Relaxed crystal structures

La2MgZn2 (P4/mbm), relaxed in r2SCAN:
{"group": "P4/mbm", "cell": {"a": 8.162, "c": 4.055}, "sites": [["La", "4h", 0.1699, 0.6699, 0.5], ["Zn", "4g", 0.3748, 0.8748, 0], ["Mg", "2a", 0, 0, 0]]}

La2MgZn2 (P4/mbm), no spin, relaxed in r2SCAN:
{"group": "P4/mbm", "cell": {"a": 8.113, "c": 4.101}, "sites": [["La", "4h", 0.1717, 0.6717, 0.5], ["Zn", "4g", 0.3763, 0.8763, 0], ["Mg", "2a", 0, 0, 0]]}

La2MgAg2 (P4/mbm), relaxed in r2SCAN:
{"group": "P4/mbm", "cell": {"a": 8.277, "c": 4.06}, "sites": [["La", "4h", 0.173, 0.673, 0.5], ["Ag", "4g", 0.3747, 0.8747, 0], ["Mg", "2a", 0, 0, 0]]}

La2Cu2Cd (P4/mbm), relaxed in r2SCAN:
{"group": "P4/mbm", "cell": {"a": 7.889, "c": 3.88}, "sites": [["La", "4h", 0.1788, 0.6788, 0.5], ["Cu", "4g", 0.3855, 0.8855, 0], ["Cd", "2a", 0, 0, 0]]}

La2MgAl2 (P4/mbm), relaxed in r2SCAN:
{"group": "P4/mbm", "cell": {"a": 7.634, "c": 4.858}, "sites": [["La", "4h", 0.1715, 0.6715, 0.5], ["Al", "4g", 0.3743, 0.8743, 0], ["Mg", "2a", 0, 0, 0]]}

La2MgAl2 (Cmmm), relaxed in r2SCAN:
{"group": "Cmmm", "cell": {"a": 4.563, "b": 15.567, "c": 3.917}, "sites": [["La", "4j", 0, 0.3757, 0.5], ["Al", "4i", 0, 0.2047, 0], ["Mg", "2a", 0, 0, 0]]}

La2MgZn2 (Cmmm), relaxed in r2SCAN:
{"group": "Cmmm", "cell": {"a": 4.608, "b": 15.5, "c": 3.693}, "sites": [["La", "4j", 0, 0.3714, 0.5], ["Zn", "4i", 0, 0.2044, 0], ["Mg", "2a", 0, 0, 0]]}

LiLa2Zn2 (P4/mbm), relaxed in r2SCAN:
{"group": "P4/mbm", "cell": {"a": 7.461, "c": 4.654}, "sites": [["La", "4h", 0.154, 0.654, 0.5], ["Zn", "4g", 0.3624, 0.8624, 0], ["Li", "2a", 0, 0, 0]]}

La2Ag2Zn (P4/mbm), relaxed in r2SCAN:
{"group": "P4/mbm", "cell": {"a": 7.883, "c": 4.217}, "sites": [["La", "4h", 0.1787, 0.6787, 0.5], ["Ag", "4g", 0.3746, 0.8746, 0], ["Zn", "2a", 0, 0, 0]]}

La2MgAg2 (Immm), relaxed in r2SCAN:
{"group": "Immm", "cell": {"a": 4.824, "b": 6.383, "c": 8.803}, "sites": [["La", "4j", 0.5, 0, 0.295], ["Ag", "4h", 0, 0.2217, 0.5], ["Mg", "2a", 0, 0, 0]]}
